Relaxed structures: Fm-3m BaF2(111) on P-3m1 Er2O2Se(0001)

3 cells of BaF2(111) on 4 of Er2O2Se(0001), with [11-2] along [11-20]; the film is strained by −0.1% and −0.1% in the plane and +0.2% along its normal. The learned potential PET-MAD placed the film on the substrate, for up to three pairs of terminations. DFT then relaxed up to 6 Å on each side of the interface, with the rest of the substrate held and the rest of the film rigid, and the same atoms of each slab alone.

The interface (18 Ba, 24 Er, 36 F, 24 O and 12 Se atoms), relaxed in r2SCAN+rVV10:
114
Lattice="7.5344 0 0 -3.7672 6.5249 0 0 0 53.76" pbc="T T F"
O 0 2.175 6.712
O 3.767 2.175 6.712
O -1.883 5.437 6.712
O 1.884 5.437 6.712
Er 1.882 1.087 7.296
Er 5.65 1.087 7.296
Er -0.001 4.349 7.296
Er 3.766 4.349 7.296
Se 0 0.002 9.3
Se 3.767 0.002 9.3
Se -1.884 3.264 9.3
Se 1.883 3.264 9.3
Er -0.004 2.174 11.303
Er 3.764 2.174 11.303
Er -1.887 5.436 11.303
Er 1.88 5.436 11.303
O 1.884 1.087 11.895
O 5.651 1.087 11.895
O 0 4.35 11.895
O 3.767 4.35 11.895
O 0 2.175 13.579
O 3.767 2.175 13.579
O -1.884 5.438 13.579
O 1.884 5.438 13.579
Er 1.884 1.087 14.136
Er 5.651 1.087 14.136
Er 0 4.35 14.136
Er 3.767 4.35 14.136
Se 0 0 16.093
Se 3.767 0 16.093
Se -1.884 3.263 16.093
Se 1.884 3.263 16.093
Er 0 2.175 18.05
Er 3.767 2.175 18.05
Er -1.884 5.438 18.05
Er 1.884 5.438 18.05
O 1.884 1.087 18.607
O 5.651 1.087 18.607
O 0 4.35 18.607
O 3.767 4.35 18.607
O 0 2.175 20.291
O 3.767 2.175 20.291
O -1.884 5.438 20.291
O 1.884 5.438 20.291
Er -0.004 4.352 20.832
Er 3.768 4.352 20.849
Er 1.884 1.088 20.852
Er 5.654 1.082 20.855
Se -1.854 3.284 22.792
Se 1.835 3.294 22.775
Se -0.003 6.476 22.791
Se -3.742 6.517 22.866
Er 3.687 2.181 24.528
Er 0.015 2.164 24.814
Er -1.824 5.313 24.884
Er 1.923 5.529 24.863
O 5.505 1.279 25.29
O 1.982 0.958 25.432
O 3.721 4.275 25.351
O 0.155 4.352 25.37
F -0.031 2.025 26.966
F -1.805 4.505 27.201
F 2.037 5.988 27.155
Ba 4.782 2.014 27.956
Ba 0.604 4.197 28.207
Ba -3.131 6.37 28.248
F 3.25 0.022 28.965
F 3.232 4.006 29.001
F -0.622 1.997 29.35
F 4.489 2.006 30.876
F 0.706 4.227 30.868
F -3.043 6.322 30.858
Ba 3.233 4.15 31.749
Ba -0.525 6.392 31.76
Ba -0.556 2.015 31.867
F 1.971 2.011 32.691
F -1.796 4.186 32.691
F 1.971 6.361 32.691
F -0.54 2.011 34.471
F 3.227 4.186 34.471
F -0.54 6.361 34.471
Ba 1.971 2.011 35.361
Ba -1.796 4.186 35.361
Ba 1.971 6.361 35.361
F 4.483 2.011 36.251
F 0.716 4.186 36.251
F -3.051 6.361 36.251
F 1.971 2.011 38.031
F -1.796 4.186 38.031
F 1.971 6.361 38.031
Ba 4.483 2.011 38.921
Ba 0.716 4.186 38.921
Ba -3.051 6.361 38.921
F -0.54 2.011 39.811
F 3.227 4.186 39.811
F -0.54 6.361 39.811
F 4.483 2.011 41.591
F 0.716 4.186 41.591
F -3.051 6.361 41.591
Ba -0.544 2.01 42.492
Ba 3.223 4.185 42.492
Ba -0.544 6.36 42.492
F 1.971 2.01 43.403
F -1.796 4.185 43.403
F 1.971 6.36 43.403
F -0.541 2.006 45.139
F 3.226 4.181 45.139
F -0.541 6.356 45.139
Ba 1.968 2.004 46.048
Ba -1.799 4.179 46.048
Ba 1.968 6.354 46.048
F 4.483 2.005 46.875
F 0.716 4.18 46.875
F -3.052 6.355 46.875

The strained slab of Fm-3m BaF2(111) alone (18 Ba and 36 F atoms), relaxed in r2SCAN+rVV10:
54
Lattice="7.5344 0 0 -3.7672 6.5249 0 0 0 33.6" pbc="T T F"
F 1.975 2.006 7.066
F -1.791 4.183 7.072
F 1.978 6.356 7.071
Ba 4.486 2.004 7.896
Ba 0.72 4.179 7.897
Ba -3.047 6.353 7.894
F -0.535 2.004 8.805
F 3.232 4.178 8.804
F -0.534 6.354 8.804
F 4.489 2.005 10.539
F 0.723 4.181 10.539
F -3.045 6.356 10.538
Ba -0.534 2.003 11.45
Ba 3.233 4.178 11.45
Ba -0.534 6.354 11.45
F 1.978 2.005 12.35
F -1.789 4.179 12.35
F 1.978 6.354 12.35
F -0.533 2.005 14.129
F 3.234 4.179 14.129
F -0.533 6.354 14.129
Ba 1.978 2.005 15.019
Ba -1.789 4.179 15.019
Ba 1.978 6.354 15.019
F 4.49 2.005 15.909
F 0.723 4.179 15.909
F -3.045 6.354 15.909
F 1.978 2.005 17.689
F -1.789 4.179 17.689
F 1.978 6.354 17.689
Ba 4.49 2.005 18.579
Ba 0.723 4.179 18.579
Ba -3.045 6.354 18.579
F -0.533 2.005 19.469
F 3.234 4.179 19.469
F -0.533 6.354 19.469
F 4.49 2.005 21.249
F 0.723 4.179 21.249
F -3.045 6.354 21.249
Ba -0.538 2.004 22.15
Ba 3.23 4.179 22.15
Ba -0.538 6.354 22.15
F 1.978 2.004 23.061
F -1.789 4.179 23.061
F 1.978 6.354 23.061
F -0.534 2 24.797
F 3.233 4.175 24.797
F -0.534 6.35 24.797
Ba 1.975 1.998 25.706
Ba -1.792 4.173 25.706
Ba 1.975 6.348 25.706
F 4.49 1.999 26.534
F 0.722 4.174 26.534
F -3.045 6.349 26.534
